Relaxed structures from a DFT study of MoO(CH2CHCHCH2) adsorbed on Mo(110)

They can include metastable forms and reference structures, such as a clean host or a free molecule. Learned potentials proposed many of the starting structures, and made any amorphous part.

A slab (C4H6Mo65O), relaxed in rev-vdW-DF2 with the first 32 atoms held:
76
Lattice="10.9074 0 0 -3.6358 10.2836 0 0 0 22.5" pbc="T T F"
Mo 0 0 6
Mo 2.727 0 6
Mo 5.454 0 6
Mo 8.181 0 6
Mo -0.909 2.571 6
Mo 1.818 2.571 6
Mo 4.545 2.571 6
Mo 7.272 2.571 6
Mo -1.818 5.142 6
Mo 0.909 5.142 6
Mo 3.636 5.142 6
Mo 6.363 5.142 6
Mo -2.727 7.713 6
Mo 0 7.713 6
Mo 2.727 7.713 6
Mo 5.454 7.713 6
Mo 0.909 1.285 8.226
Mo 3.636 1.285 8.226
Mo 6.363 1.285 8.226
Mo 9.089 1.285 8.226
Mo 0 3.856 8.226
Mo 2.727 3.856 8.226
Mo 5.454 3.856 8.226
Mo 8.181 3.856 8.226
Mo -0.909 6.427 8.226
Mo 1.818 6.427 8.226
Mo 4.545 6.427 8.226
Mo 7.272 6.427 8.226
Mo -1.818 8.998 8.226
Mo 0.909 8.998 8.226
Mo 3.636 8.998 8.226
Mo 6.363 8.998 8.226
Mo 1.798 2.546 10.429
Mo -0.01 7.709 10.45
Mo 5.467 7.744 10.426
Mo 5.447 0 10.463
Mo 8.164 0.011 10.47
Mo 10.9 0.002 10.463
Mo 4.552 2.566 10.486
Mo 7.263 2.591 10.458
Mo 9.985 2.569 10.47
Mo 0.897 5.146 10.465
Mo 3.647 5.142 10.46
Mo 9.089 5.14 10.462
Mo 6.378 5.151 10.451
Mo -2.719 7.713 10.471
Mo 2.731 7.727 10.495
Mo -0.919 10.276 10.456
Mo 0.905 1.327 12.601
Mo 9.096 1.27 12.605
Mo 3.559 1.382 12.632
Mo 8.156 3.849 12.613
Mo -0.036 3.884 12.617
Mo 2.67 3.916 12.644
Mo -0.875 6.435 12.635
Mo 4.644 6.378 12.595
Mo 7.297 6.418 12.602
Mo -1.811 9.015 12.605
Mo 6.36 9.004 12.584
Mo 0.842 9.082 12.639
Mo 6.385 1.196 12.714
Mo 1.724 6.518 12.696
Mo 3.672 8.928 12.69
Mo 5.488 3.8 12.786
O 3.229 7.08 14.022
C 2.308 9.92 14.416
C 5.041 1.968 14.519
Mo 3.688 5.123 14.48
H 3.988 1.516 14.624
H 1.273 9.476 14.648
C 6.096 1.029 14.855
H 3.057 9.263 14.908
C 5.087 3.376 14.988
H 6.878 1.306 15.567
H 4.106 3.545 15.58
H 5.919 3.592 15.676

A slab (C4H6Mo65O), relaxed in rev-vdW-DF2 with the first 32 atoms held:
76
Lattice="10.9074 0 0 -3.6358 10.2836 0 0 0 22.5" pbc="T T F"
Mo 0 0 6
Mo 2.727 0 6
Mo 5.454 0 6
Mo 8.181 0 6
Mo -0.909 2.571 6
Mo 1.818 2.571 6
Mo 4.545 2.571 6
Mo 7.272 2.571 6
Mo -1.818 5.142 6
Mo 0.909 5.142 6
Mo 3.636 5.142 6
Mo 6.363 5.142 6
Mo -2.727 7.713 6
Mo 0 7.713 6
Mo 2.727 7.713 6
Mo 5.454 7.713 6
Mo 0.909 1.285 8.226
Mo 3.636 1.285 8.226
Mo 6.363 1.285 8.226
Mo 9.089 1.285 8.226
Mo 0 3.856 8.226
Mo 2.727 3.856 8.226
Mo 5.454 3.856 8.226
Mo 8.181 3.856 8.226
Mo -0.909 6.427 8.226
Mo 1.818 6.427 8.226
Mo 4.545 6.427 8.226
Mo 7.272 6.427 8.226
Mo -1.818 8.998 8.226
Mo 0.909 8.998 8.226
Mo 3.636 8.998 8.226
Mo 6.363 8.998 8.226
Mo 2.748 0.014 10.45
Mo 8.215 0.015 10.434
Mo 0.891 5.121 10.433
Mo 6.352 5.126 10.449
Mo 5.461 0.013 10.453
Mo -0.904 2.565 10.462
Mo 1.811 2.564 10.459
Mo 4.538 2.573 10.467
Mo 7.272 2.574 10.468
Mo 3.63 5.137 10.464
Mo 9.089 5.133 10.461
Mo -2.726 7.715 10.453
Mo -0.002 7.715 10.49
Mo 2.724 7.725 10.464
Mo 5.459 7.724 10.495
Mo -3.621 10.264 10.472
Mo 0.889 1.288 12.592
Mo 3.629 1.299 12.589
Mo 6.363 1.311 12.599
Mo 9.099 1.274 12.583
Mo 0.029 3.865 12.603
Mo 2.745 3.852 12.617
Mo 5.44 3.882 12.621
Mo 8.196 3.862 12.61
Mo -0.826 6.365 12.639
Mo 7.322 6.367 12.591
Mo 3.584 9.081 12.604
Mo 1.855 6.423 12.658
Mo 4.637 6.377 12.698
Mo -1.886 8.922 12.678
Mo 6.346 8.986 12.731
Mo 0.851 9.056 12.763
O 4.703 7.981 14.037
C -1.569 7.783 14.509
Mo 2.694 7.778 14.5
C 7.852 7.922 14.485
H -1.17 6.746 14.738
H 7.391 6.896 14.651
C -0.671 8.888 14.811
C 0.76 8.717 15.062
H 7.387 8.57 15.247
H -1.115 9.793 15.238
H 0.948 7.667 15.507
H 1.161 9.51 15.718

A slab (C4H6Mo65O), relaxed in rev-vdW-DF2 with the first 32 atoms held:
76
Lattice="10.9074 0 0 -3.6358 10.2836 0 0 0 22.5" pbc="T T F"
Mo 0 0 6
Mo 2.727 0 6
Mo 5.454 0 6
Mo 8.181 0 6
Mo -0.909 2.571 6
Mo 1.818 2.571 6
Mo 4.545 2.571 6
Mo 7.272 2.571 6
Mo -1.818 5.142 6
Mo 0.909 5.142 6
Mo 3.636 5.142 6
Mo 6.363 5.142 6
Mo -2.727 7.713 6
Mo 0 7.713 6
Mo 2.727 7.713 6
Mo 5.454 7.713 6
Mo 0.909 1.285 8.226
Mo 3.636 1.285 8.226
Mo 6.363 1.285 8.226
Mo 9.089 1.285 8.226
Mo 0 3.856 8.226
Mo 2.727 3.856 8.226
Mo 5.454 3.856 8.226
Mo 8.181 3.856 8.226
Mo -0.909 6.427 8.226
Mo 1.818 6.427 8.226
Mo 4.545 6.427 8.226
Mo 7.272 6.427 8.226
Mo -1.818 8.998 8.226
Mo 0.909 8.998 8.226
Mo 3.636 8.998 8.226
Mo 6.363 8.998 8.226
Mo 1.795 2.543 10.422
Mo 9.076 5.133 10.45
Mo 5.472 7.739 10.418
Mo 0.002 0.003 10.462
Mo 2.733 0.007 10.469
Mo 5.457 0.005 10.457
Mo 8.17 0.008 10.461
Mo 4.534 2.565 10.47
Mo 7.247 2.586 10.489
Mo 9.989 2.576 10.463
Mo 0.902 5.136 10.469
Mo 3.65 5.131 10.454
Mo 6.355 5.152 10.467
Mo -2.713 7.703 10.476
Mo 0.013 7.714 10.468
Mo 2.728 7.716 10.465
Mo 0.898 1.282 12.604
Mo 3.63 1.264 12.596
Mo 6.34 1.278 12.619
Mo 9.084 1.287 12.606
Mo -0.013 3.826 12.597
Mo 2.695 3.823 12.597
Mo 8.189 3.86 12.602
Mo 4.574 6.481 12.593
Mo 7.289 6.462 12.608
Mo -1.9 9.02 12.627
Mo 0.905 8.973 12.639
Mo 3.634 9.021 12.599
Mo 6.296 9.033 12.582
Mo -0.873 6.402 12.701
Mo 1.839 6.423 12.731
Mo 5.512 3.829 12.906
Mo 3.622 5.176 14.489
C 0.572 7.237 14.543
C -1.946 7.406 14.45
H 0.625 8.368 14.696
H -1.903 8.525 14.675
O 5.177 4.088 14.786
C -0.743 6.68 14.855
H 8.026 7.013 14.902
C 1.788 6.507 15.056
H -0.813 5.833 15.542
H 2.434 7.202 15.622
H 1.462 5.659 15.694
